Relaxed structures: P63/mmc MoS2(0001) on Fd-3m Si(100)

5 cells of MoS2(0001) on 3 of Si(100), with [1-100] along [001]; the film is strained by +2.6% and −1.2% in the plane and +0.2% along its normal. The learned potential PET-MAD placed the film on the substrate, for up to three pairs of terminations. DFT then relaxed up to 6 Å on each side of the interface, with the rest of the substrate held and the rest of the film rigid, and the same atoms of each slab alone.

The strained slab of P63/mmc MoS2(0001) alone (20 Mo and 40 S atoms), relaxed in r2SCAN+rVV10:
60
Lattice="3.8403 3.8403 0 -7.6806 3.8403 0 0 0 35.84" pbc="T T F"
S -1.184 0.994 7.117
S -3.488 3.298 7.117
S -0.416 4.066 7.117
S -5.793 5.603 7.117
S -2.721 6.371 7.118
Mo -2.97 1.513 8.667
Mo 0.102 2.281 8.666
Mo -5.274 3.818 8.667
Mo -2.202 4.586 8.667
Mo -4.506 6.89 8.667
S -1.186 0.994 10.216
S -3.49 3.299 10.216
S -0.418 4.066 10.216
S -5.795 5.602 10.217
S -2.723 6.371 10.217
S -2.977 1.507 13.261
S 0.095 2.275 13.261
S -5.281 3.811 13.261
S -2.209 4.579 13.261
S -4.513 6.883 13.261
Mo -1.194 0.985 14.812
Mo -3.498 3.289 14.812
Mo -0.425 4.058 14.812
Mo -5.802 5.594 14.812
Mo -2.73 6.362 14.812
S -2.978 1.506 16.364
S 0.094 2.274 16.364
S -5.282 3.81 16.364
S -2.21 4.578 16.364
S -4.514 6.882 16.364
S -1.19 0.988 19.475
S -3.494 3.292 19.475
S -0.422 4.06 19.475
S -5.799 5.596 19.475
S -2.726 6.364 19.475
Mo -2.974 1.509 21.025
Mo 0.099 2.277 21.025
Mo -5.278 3.813 21.025
Mo -2.206 4.581 21.025
Mo -4.51 6.885 21.025
S -1.19 0.988 22.575
S -3.494 3.292 22.575
S -0.421 4.06 22.575
S -5.798 5.596 22.575
S -2.726 6.364 22.575
S -2.983 1.506 25.622
S 0.089 2.274 25.622
S -5.287 3.81 25.622
S -2.215 4.578 25.622
S -4.519 6.882 25.622
Mo -1.199 0.983 27.172
Mo -3.503 3.287 27.172
Mo -0.431 4.055 27.172
Mo -5.808 5.591 27.172
Mo -2.735 6.359 27.172
S -2.983 1.504 28.723
S 0.089 2.272 28.723
S -5.287 3.808 28.723
S -2.215 4.576 28.723
S -4.519 6.88 28.723
